Relaxed structures from a DFT study of a regular Si-Si bond near the interface of nitrided SiO2 on Si(001)

They can include metastable forms and reference structures, such as a clean host or a free molecule. Learned potentials proposed many of the starting structures, and made any amorphous part.

A periodic cell (H5N9O79Si169), relaxed in r2SCAN:
262
Lattice="12.1738 0 0 0 12.1738 0 0.1774 0.0424 29.7856" pbc="T T T"
O 4.892 9.809 0.211
Si 1.624 0.348 0.362
O 7.245 2.556 0.366
Si 10.801 11.437 0.364
Si 3.697 5.45 0.477
Si 8.677 6.692 0.52
Si 5.781 1.901 0.647
Si 8.831 2.896 0.601
Si 6.419 10.278 0.611
O 0.935 3.62 0.678
Si 3.402 9.32 0.724
Si 1.292 2.342 1.668
Si 9.839 1.064 1.757
Si 4.748 3.72 1.768
Si 7.54 8.502 1.777
Si 8.613 4.855 1.914
Si 3.696 7.329 1.88
Si 11.142 9.559 1.999
Si 2.423 11.005 1.982
Si 6.12 12.174 1.982
Si 11.903 7.152 2.084
Si 11.61 1.886 3.101
Si 6.65 4.344 3.138
Si 5.624 7.902 3.144
Si 8.008 0.618 3.225
Si 3.01 3.038 3.171
Si 1.812 6.905 3.218
Si 10.382 5.686 3.255
Si 9.18 9.259 3.273
Si 4.258 11.665 3.298
Si 0.656 10.41 3.371
Si 7.329 2.511 4.491
Si 11.033 3.76 4.482
Si 2.374 4.94 4.471
Si 4.931 9.755 4.524
Si 0.033 0.132 4.588
Si 3.669 1.31 4.631
Si 6.114 6.126 4.582
Si 8.568 11.037 4.649
Si 9.695 7.419 4.661
Si 1.288 8.617 4.72
Si 9.167 3.152 5.843
Si 5.535 1.903 5.923
Si 0.63 4.324 5.916
Si 4.23 5.533 5.864
Si 6.713 10.401 5.938
Si 1.852 0.69 5.974
Si 7.894 6.765 5.99
Si 11.579 7.983 5.977
Si 3.152 9.188 5.986
Si 10.407 11.654 5.964
Si 6.111 0.063 7.285
Si 9.771 1.33 7.257
Si 1.248 2.525 7.306
Si 4.89 3.732 7.263
Si 8.56 4.931 7.29
Si 12.199 6.144 7.299
Si 3.69 7.329 7.308
Si 7.301 8.592 7.329
Si 10.999 9.815 7.325
Si 2.491 11.022 7.307
Si 7.956 0.675 8.619
Si 11.591 1.91 8.644
Si 6.716 4.336 8.639
Si 3.079 3.122 8.656
Si 10.381 5.547 8.658
Si 1.854 6.744 8.665
Si 5.494 7.956 8.685
Si 9.155 9.191 8.66
Si 0.669 10.389 8.667
Si 4.298 11.635 8.668
Si 12.217 0.06 9.981
Si 3.67 1.284 10.004
Si 7.337 2.493 9.972
Si 11.01 3.736 10.01
Si 2.495 4.943 10.043
Si 6.135 6.15 10.047
Si 9.766 7.368 10.032
Si 1.245 8.557 10.045
Si 4.866 9.785 10.025
Si 8.55 11.02 10
Si 5.51 1.887 11.319
Si 9.171 3.12 11.324
Si 6.713 10.384 11.345
Si 10.404 11.606 11.335
Si 1.852 0.645 11.37
Si 0.666 4.316 11.386
Si 4.312 5.574 11.427
Si 7.959 6.747 11.415
Si 11.584 7.963 11.41
Si 3.058 9.167 11.419
Si 9.821 1.291 12.628
Si 6.062 0.041 12.651
Si 1.295 2.476 12.724
Si 4.972 3.707 12.699
Si 8.574 4.895 12.753
Si 12.205 6.122 12.758
Si 3.695 7.391 12.843
Si 7.326 8.585 12.753
Si 10.977 9.81 12.762
Si 2.398 10.981 12.763
Si 7.944 0.688 13.864
Si 11.633 1.841 14.048
Si 3.174 3.078 14.03
Si 6.761 4.275 14.125
Si 10.408 5.436 14.126
Si 9.146 9.209 14.105
Si 4.252 11.585 14.052
Si 1.813 6.756 14.154
Si 5.556 8.006 14.207
Si 0.59 10.383 14.201
Si 8.512 11.156 15.315
Si 3.745 1.253 15.396
Si 7.397 2.384 15.376
Si 2.508 4.863 15.377
Si 9.78 7.307 15.371
Si 12.172 0.075 15.537
Si 11.031 3.591 15.5
Si 6.154 6.071 15.504
Si 1.166 8.546 15.6
Si 4.946 9.907 15.562
Si 5.744 1.304 16.642
Si 1.853 0.935 16.747
Si 9.357 2.429 16.682
Si 0.868 3.884 16.718
Si 4.16 5.836 16.732
Si 7.931 6.984 16.726
Si 6.606 11.243 16.711
Si 10.102 12.195 16.701
Si 3.175 8.906 16.806
Si 11.37 8.071 16.887
O 3.693 7.372 17.034
O 7.265 8.506 17.015
H 10.774 9.435 16.968
O 1.377 2.421 17.292
H 5.57 1.863 18.008
O 0.712 4.897 17.984
O 2.32 12.165 18.011
O 9.02 3.221 18.123
O 4.226 5.179 18.23
N 9.955 11.347 18.246
N 3.004 9.499 18.449
O 0.413 10.479 18.374
N 7.174 10.808 18.371
Si 7.04 9.102 18.522
Si 1.949 10.805 18.818
Si 8.407 6.684 19.025
O 5.563 8.715 19.014
Si 8.47 11.662 19.109
Si 11.189 7.454 19.236
Si 11.194 10.572 19.199
O 8.192 1.089 19.304
O 8.128 8.278 19.422
Si 8.379 2.692 19.519
O 7.138 5.838 19.543
Si 0.838 5.224 19.56
Si 4.07 8.743 19.606
Si 3.806 5.599 19.746
N 9.945 6.196 19.684
O 0.425 6.792 19.742
O 6.901 3.282 19.886
O 3.701 7.202 19.959
N 10.962 9.009 20.037
O 2.341 4.981 20.095
O 11.883 4.343 20.317
O 1.96 11.039 20.416
O 11.343 11.685 20.391
Si 6.543 4.726 20.542
O 8.762 11.135 20.62
Si 10.36 4.789 20.717
O 4.946 4.93 20.688
N 9.397 3.282 20.807
O 4.062 9.639 20.962
Si 10.096 11.646 21.428
Si 2.924 10.584 21.631
Si 10.747 8.986 21.775
O 7.351 4.968 21.928
O 9.844 0.869 22.101
O 9.444 8.152 22.239
Si 9.327 2.372 22.314
O 10.476 5.322 22.269
O 3.479 11.951 22.286
O 10.496 10.463 22.426
O 12.063 8.433 22.547
O 2.181 9.704 22.75
O 7.87 2.2 23.045
O 5.863 0.493 23.064
O 10.409 2.975 23.336
Si 7.08 5.582 23.396
Si 4.321 0.328 23.535
Si 11.004 4.458 23.542
O 5.485 5.466 23.5
O 0.438 4.431 23.605
O 7.475 7.144 23.568
Si 0.971 9.057 23.581
Si 8.774 8.113 23.724
Si 7.003 1.19 23.988
O 2.931 5.146 23.989
O 3.88 1.79 24.12
O 8.409 9.593 24.307
O 7.832 4.677 24.512
O 1.478 7.853 24.534
O 0.369 10.195 24.546
Si 4.387 5.381 24.649
H 9.711 7.487 24.649
O 7.912 12.191 24.584
Si 1.597 4.58 24.711
O 4.167 11.422 24.731
O 10.399 4.963 24.949
O 10.301 11.415 25.052
O 6.201 1.922 25.235
Si 8.751 10.945 25.15
Si 4.647 2.429 25.431
O 1.843 3.21 25.531
O 4.676 4.05 25.532
O 4.495 6.762 25.487
Si 8.992 4.537 25.641
Si 11.659 10.849 25.708
O 5.36 9.373 25.82
O 1.187 5.616 25.863
Si 0.953 7.188 25.915
O 11.543 7.391 26.14
Si 4.375 10.644 26.113
O 9.076 3.048 26.276
Si 5.266 7.853 26.412
O 0.365 11.953 26.483
O 6.751 7.341 26.713
O 2.986 10.009 26.673
O 8.425 10.694 26.713
O 8.683 5.554 26.832
N 3.772 1.968 26.865
O 11.217 9.815 26.863
Si 2.272 2.816 27.047
O 1.728 7.785 27.189
O 9.246 8.066 27.261
Si 10.837 8.318 27.257
O 4.885 11.697 27.252
Si 8.118 6.922 27.442
O 10.805 1.377 27.484
Si 9.417 2.177 27.613
O 1.159 1.894 27.737
O 4.325 7.985 27.728
Si 2.889 8.754 27.703
Si 12.243 0.72 27.769
N 8.274 0.953 27.916
H 7.3 1.236 27.918
Si 4.248 0.807 28.037
O 2.317 4.098 28.045
Si 8.496 11.448 28.146
O 11.448 8.021 28.718
O 9.572 3.218 28.868
O 9.903 11.167 28.942
O 3.003 0.403 29.001
O 5.411 1.464 28.957
O 7.834 6.667 29.001
O 7.305 10.78 29.008
O 0.38 5.669 29.063
H 4.72 5.72 29.062
O 2.582 9.212 29.21
Si 1.714 4.759 29.418
N 0.244 12.157 29.351
Si 11.459 6.735 29.728
